Relaxed structures: P4/mmm NbIr(100) on P4/mcc TaTe4(110)

6 cells of NbIr(100) on 1 of TaTe4(110), with [021] along [001]; the film is strained by +0.8% and −4.4% in the plane and +1.9% along its normal. The learned potential PET-MAD placed the film on the substrate, for up to three pairs of terminations. DFT then relaxed up to 6 Å on each side of the interface, with the rest of the substrate held and the rest of the film rigid, and the same atoms of each slab alone.

The interface (30 Ir, 30 Nb, 6 Ta and 24 Te atoms), relaxed in r2SCAN+rVV10:
90
Lattice="6.8657 0 0 0 9.2654 0 0 0 43.2" pbc="T T F"
Te 3.433 0.589 7.563
Te 6.863 8.676 7.571
Te 0 1.976 8.545
Te 3.429 7.295 8.55
Ta 5.152 -0.001 9.787
Ta 1.718 9.264 9.787
Te 3.433 2.22 10.477
Te 0.001 7.04 10.482
Te 6.862 0.847 11.955
Te 6.864 3.736 12.021
Te 3.431 5.53 12.019
Te 3.432 8.413 11.956
Te 3.433 2.474 13.38
Te 0 6.792 13.38
Ta 1.716 4.633 14.225
Ta 5.149 4.633 14.225
Te 0 2.474 15.07
Te 3.433 6.792 15.07
Te 3.431 3.787 16.386
Te 6.864 5.496 16.357
Te 6.856 8.447 16.636
Te 3.42 0.869 16.912
Te 0.031 2.191 17.985
Te 3.444 7.132 18.053
Ta 1.526 0.005 18.794
Ta 5.303 0.025 18.846
Te 0.058 7.36 20.186
Te 4.716 2.373 20.356
Te 1.401 1.942 21.019
Te 3.612 8.133 21.026
Nb 1.357 8.842 22.612
Nb 3.588 1.236 22.772
Nb 6.06 2.628 22.789
Nb 3.544 5.808 22.817
Nb 1.438 4.252 22.852
Nb 5.836 7.377 22.859
Ir 5.92 5.005 24.091
Ir 5.913 0.395 24.195
Ir 3.661 3.458 24.197
Ir 1.317 6.594 24.175
Ir 3.586 8.19 24.236
Ir 1.375 1.868 24.257
Nb 1.338 4.261 25.636
Nb 3.632 5.803 25.62
Nb 1.316 8.859 25.636
Nb 3.668 1.187 25.713
Nb 5.924 2.737 25.686
Nb 5.907 7.302 25.693
Ir 5.924 0.387 27.121
Ir 1.344 1.926 27.113
Ir 3.622 3.496 27.124
Ir 5.918 5.023 27.124
Ir 1.344 6.57 27.117
Ir 3.627 8.108 27.114
Nb 3.628 1.162 28.539
Nb 5.917 2.706 28.539
Nb 1.34 4.25 28.539
Nb 3.628 5.795 28.539
Nb 5.917 7.339 28.539
Nb 1.34 8.883 28.539
Ir 5.917 0.39 29.992
Ir 1.34 1.934 29.992
Ir 3.628 3.478 29.992
Ir 5.917 5.022 29.992
Ir 1.34 6.567 29.992
Ir 3.628 8.111 29.992
Nb 3.625 1.161 31.445
Nb 5.914 2.705 31.445
Nb 1.337 4.249 31.445
Nb 3.625 5.794 31.445
Nb 5.914 7.338 31.445
Nb 1.337 8.882 31.445
Ir 5.919 0.389 32.897
Ir 1.342 1.933 32.897
Ir 3.63 3.477 32.897
Ir 5.919 5.022 32.897
Ir 1.342 6.566 32.897
Ir 3.63 8.11 32.897
Nb 3.627 1.164 34.439
Nb 5.916 2.708 34.439
Nb 1.339 4.253 34.439
Nb 3.627 5.797 34.439
Nb 5.916 7.341 34.439
Nb 1.339 8.886 34.439
Ir 5.919 0.391 35.642
Ir 1.341 1.935 35.642
Ir 3.63 3.479 35.642
Ir 5.919 5.024 35.642
Ir 1.341 6.568 35.642
Ir 3.63 8.112 35.642

The slab of P4/mcc TaTe4(110) alone (6 Ta and 24 Te atoms), relaxed in r2SCAN+rVV10:
30
Lattice="6.8657 0 0 0 9.2654 0 0 0 26.88" pbc="T T F"
Te 3.433 0.589 6.792
Te 6.863 8.676 6.8
Te 0 1.976 7.775
Te 3.429 7.295 7.78
Ta 5.152 -0.001 9.017
Ta 1.718 9.264 9.016
Te 3.433 2.22 9.707
Te 0.001 7.04 9.712
Te 6.862 0.847 11.185
Te 3.431 5.53 11.249
Te 3.432 8.413 11.185
Te 6.864 3.736 11.251
Te 3.433 2.474 12.61
Te 0 6.792 12.61
Ta 1.716 4.633 13.455
Ta 5.149 4.633 13.455
Te 0 2.474 14.3
Te 3.433 6.792 14.3
Te 3.433 3.724 15.596
Te 0 5.542 15.596
Te 3.43 0.795 15.79
Te 6.864 8.471 15.792
Te 6.864 2.199 17.232
Te 3.431 7.065 17.233
Ta 1.717 0.001 17.948
Ta 5.146 0 17.947
Te 3.433 2.002 19.192
Te 6.863 7.267 19.194
Te 6.862 0.533 20.173
Te 3.433 8.738 20.176

The strained slab of P4/mmm NbIr(100) alone (30 Ir and 30 Nb atoms), relaxed in r2SCAN+rVV10:
60
Lattice="6.8657 0 0 0 9.2654 0 0 0 25.92" pbc="T T F"
Nb 3.636 1.166 6.627
Nb 5.925 2.71 6.627
Nb 1.348 4.255 6.627
Nb 3.636 5.799 6.627
Nb 5.925 7.343 6.627
Nb 1.348 8.887 6.627
Ir 5.925 0.394 7.91
Ir 1.348 1.938 7.91
Ir 3.636 3.482 7.91
Ir 5.925 5.027 7.91
Ir 1.348 6.571 7.91
Ir 3.636 8.115 7.91
Nb 3.636 1.166 9.4
Nb 5.925 2.71 9.4
Nb 1.348 4.254 9.4
Nb 3.636 5.798 9.4
Nb 5.925 7.343 9.4
Nb 1.348 8.887 9.4
Ir 5.925 0.394 10.857
Ir 1.347 1.938 10.857
Ir 3.636 3.482 10.857
Ir 5.925 5.026 10.857
Ir 1.347 6.571 10.857
Ir 3.636 8.115 10.857
Nb 3.636 1.166 12.27
Nb 5.925 2.71 12.27
Nb 1.347 4.254 12.27
Nb 3.636 5.798 12.27
Nb 5.925 7.343 12.27
Nb 1.347 8.887 12.27
Ir 5.925 0.394 13.724
Ir 1.347 1.938 13.724
Ir 3.636 3.482 13.724
Ir 5.925 5.026 13.724
Ir 1.347 6.571 13.724
Ir 3.636 8.115 13.724
Nb 3.633 1.165 15.177
Nb 5.921 2.709 15.177
Nb 1.344 4.253 15.177
Nb 3.633 5.797 15.177
Nb 5.921 7.342 15.177
Nb 1.344 8.886 15.177
Ir 5.926 0.393 16.628
Ir 1.349 1.937 16.628
Ir 3.638 3.481 16.628
Ir 5.926 5.026 16.628
Ir 1.349 6.57 16.628
Ir 3.638 8.114 16.628
Nb 3.635 1.168 18.171
Nb 5.924 2.712 18.171
Nb 1.346 4.257 18.171
Nb 3.635 5.801 18.171
Nb 5.924 7.345 18.171
Nb 1.346 8.889 18.171
Ir 5.926 0.395 19.374
Ir 1.349 1.939 19.374
Ir 3.638 3.483 19.374
Ir 5.926 5.027 19.374
Ir 1.349 6.572 19.374
Ir 3.638 8.116 19.374

The interface (30 Ir, 30 Nb, 6 Ta and 24 Te atoms), relaxed in r2SCAN+rVV10:
90
Lattice="6.8657 0 0 0 9.2654 0 0 0 40.96" pbc="T T F"
Te 3.433 0.589 6.56
Te 6.863 8.676 6.568
Te 0 1.976 7.543
Te 3.429 7.295 7.548
Ta 5.152 -0.001 8.784
Ta 1.718 9.264 8.784
Te 3.433 2.22 9.475
Te 0.001 7.04 9.48
Te 6.862 0.847 10.952
Te 6.864 3.736 11.019
Te 3.431 5.53 11.017
Te 3.432 8.413 10.953
Te 3.433 2.474 12.377
Te 0 6.792 12.377
Ta 1.716 4.633 13.223
Ta 5.149 4.633 13.223
Te 0 2.474 14.068
Te 3.433 6.792 14.068
Te 3.433 3.741 15.364
Te 6.864 5.525 15.364
Te 3.414 0.777 15.731
Te 0.008 8.489 15.731
Te 0.004 2.206 17.005
Te 3.417 7.061 17.005
Ta 1.71 0.001 17.934
Ta 5.143 0.001 17.872
Te 3.427 2.14 18.902
Te 6.858 7.128 18.902
Te 6.74 1.237 19.932
Te 3.543 8.032 19.934
Ir 1.705 9.264 21.416
Ir 3.916 1.615 21.473
Ir 6.36 7.648 21.473
Ir 6.222 3.194 21.575
Ir 1.704 4.631 21.576
Ir 4.053 6.07 21.575
Nb 6.244 0.776 22.831
Nb 1.617 2.287 22.756
Nb 3.941 3.783 22.801
Nb 6.334 5.481 22.802
Nb 1.793 6.975 22.756
Nb 4.031 8.487 22.832
Ir 3.987 1.538 24.343
Ir 1.704 4.631 24.349
Ir 6.286 7.726 24.343
Ir 1.704 9.264 24.287
Ir 6.24 3.135 24.355
Ir 4.034 6.127 24.355
Nb 6.28 0.782 25.769
Nb 1.692 2.311 25.759
Nb 3.98 3.849 25.812
Nb 6.294 5.413 25.812
Nb 1.715 6.951 25.759
Nb 3.993 8.48 25.77
Ir 3.992 1.543 27.234
Ir 6.281 3.087 27.234
Ir 1.704 4.631 27.234
Ir 3.992 6.175 27.234
Ir 6.281 7.72 27.234
Ir 1.704 9.264 27.234
Nb 6.281 0.771 28.688
Nb 1.704 2.315 28.688
Nb 3.992 3.859 28.688
Nb 6.281 5.403 28.688
Nb 1.704 6.947 28.688
Nb 3.992 8.492 28.688
Ir 3.995 1.543 30.133
Ir 6.284 3.087 30.133
Ir 1.706 4.631 30.133
Ir 3.995 6.176 30.133
Ir 6.284 7.72 30.133
Ir 1.706 9.264 30.133
Nb 6.284 0.77 31.589
Nb 1.706 2.315 31.589
Nb 3.995 3.859 31.589
Nb 6.284 5.403 31.589
Nb 1.706 6.947 31.589
Nb 3.995 8.492 31.589
Ir 3.999 1.542 33.113
Ir 6.288 3.087 33.113
Ir 1.711 4.631 33.113
Ir 3.999 6.175 33.113
Ir 6.288 7.719 33.113
Ir 1.711 9.263 33.113
Nb 6.285 0.772 34.41
Nb 1.707 2.316 34.41
Nb 3.996 3.86 34.41
Nb 6.285 5.404 34.41
Nb 1.707 6.949 34.41
Nb 3.996 8.493 34.41

The strained slab of P4/mmm NbIr(100) alone (30 Ir and 30 Nb atoms), relaxed in r2SCAN+rVV10:
60
Lattice="6.8657 0 0 0 9.2654 0 0 0 25.92" pbc="T T F"
Ir 3.99 1.542 6.568
Ir 6.279 3.086 6.568
Ir 1.701 4.63 6.568
Ir 3.99 6.175 6.568
Ir 6.279 7.719 6.568
Ir 1.701 9.263 6.568
Nb 6.279 0.77 7.75
Nb 1.702 2.314 7.75
Nb 3.99 3.859 7.75
Nb 6.279 5.403 7.75
Nb 1.702 6.947 7.75
Nb 3.99 8.492 7.75
Ir 3.99 1.541 9.314
Ir 6.279 3.086 9.314
Ir 1.701 4.63 9.314
Ir 3.99 6.174 9.314
Ir 6.279 7.718 9.314
Ir 1.701 9.263 9.314
Nb 6.278 0.769 10.749
Nb 1.701 2.314 10.749
Nb 3.989 3.858 10.749
Nb 6.278 5.402 10.749
Nb 1.701 6.946 10.749
Nb 3.989 8.491 10.749
Ir 3.989 1.541 12.197
Ir 6.278 3.086 12.197
Ir 1.701 4.63 12.197
Ir 3.989 6.174 12.197
Ir 6.278 7.718 12.197
Ir 1.701 9.262 12.197
Nb 6.278 0.769 13.651
Nb 1.701 2.313 13.651
Nb 3.989 3.858 13.651
Nb 6.278 5.402 13.651
Nb 1.701 6.946 13.651
Nb 3.989 8.49 13.651
Ir 3.992 1.542 15.096
Ir 6.281 3.086 15.096
Ir 1.704 4.63 15.096
Ir 3.992 6.174 15.096
Ir 6.281 7.718 15.096
Ir 1.704 9.263 15.096
Nb 6.281 0.769 16.552
Nb 1.704 2.313 16.552
Nb 3.992 3.857 16.552
Nb 6.281 5.402 16.552
Nb 1.704 6.946 16.552
Nb 3.992 8.49 16.552
Ir 3.996 1.541 18.076
Ir 6.285 3.085 18.076
Ir 1.708 4.629 18.076
Ir 3.996 6.174 18.076
Ir 6.285 7.718 18.076
Ir 1.708 9.262 18.076
Nb 6.282 0.77 19.373
Nb 1.704 2.314 19.373
Nb 3.993 3.859 19.373
Nb 6.282 5.403 19.373
Nb 1.704 6.947 19.373
Nb 3.993 8.491 19.373
